Relaxed surfaces of Mg2Tm5S8 (Immm)

Miller indices refer to the conventional cell with roughly a = 7.6 Å, b = 7.6 Å, c = 10.7 Å. A slab's termination, or an adsorbate's site, needn't be the most stable one. Unless it was free, the lattice is the bulk crystal's, which may come from another functional.

A (110) slab (4 Mg, 16 S and 10 Tm atoms), relaxed in r2SCAN with the first 15 atoms held:
30
Lattice="7.5901 0 0 -0.0142 7.5901 0 0 0 23.4664" pbc="T T F"
Tm 3.822 0.027 10.408
S 5.681 1.959 10.408
Tm 0.019 3.822 10.408
Mg 3.815 3.822 10.408
S 1.949 5.684 10.408
S 5.654 5.665 10.362
S 1.975 1.979 10.454
S 3.788 3.795 13.012
S 3.797 0.064 13.089
Mg 1.927 1.931 13.089
Tm 5.722 1.931 13.089
S 0.057 3.797 13.089
Tm 1.92 5.726 13.089
Tm 5.715 5.726 13.089
S 0.066 0.066 13.166
S 7.574 7.589 7.386
S 7.575 3.842 7.573
S 3.828 7.582 7.573
S 3.836 3.843 7.652
Tm 1.895 1.899 7.906
Tm 5.728 1.9 7.871
Tm 1.889 5.732 7.871
Mg 5.776 5.787 7.934
Mg 0.057 0.057 15.641
Tm 3.839 0.046 15.664
S 1.864 1.867 15.723
Tm 0.038 3.839 15.664
S 5.811 1.863 15.829
S 1.852 5.814 15.829
S 5.806 5.816 15.815

A (001) slab (4 Mg, 16 S and 10 Tm atoms), relaxed in r2SCAN with the first 15 atoms held:
30
Lattice="7.5697 0 0 0 7.5963 0 0 0 23.4078" pbc="T T F"
Tm 1.892 1.899 10.336
Tm 5.677 1.899 10.336
S 0 3.798 10.292
S 3.785 3.798 10.286
Tm 1.892 5.697 10.336
Tm 5.677 5.697 10.336
S 0 0 10.386
S 3.785 0 10.38
Mg 0 0 13.022
Mg 3.785 0 13.022
S 1.871 1.812 13.022
S 5.699 1.812 13.022
Tm 0 3.798 13.022
S 1.871 5.785 13.022
S 5.699 5.785 13.022
S 1.966 1.997 7.642
S 5.604 1.997 7.642
S 1.966 5.599 7.642
S 5.604 5.599 7.642
Tm 3.785 0 7.712
Mg 0 3.798 7.718
Mg 3.785 3.798 7.762
Tm 1.876 1.951 15.558
Tm 5.694 1.951 15.558
Tm 1.876 5.645 15.558
Tm 5.694 5.645 15.558
S 0 0 15.833
S 3.785 0 15.774
S 0 3.798 15.864
S 3.785 3.798 16.087
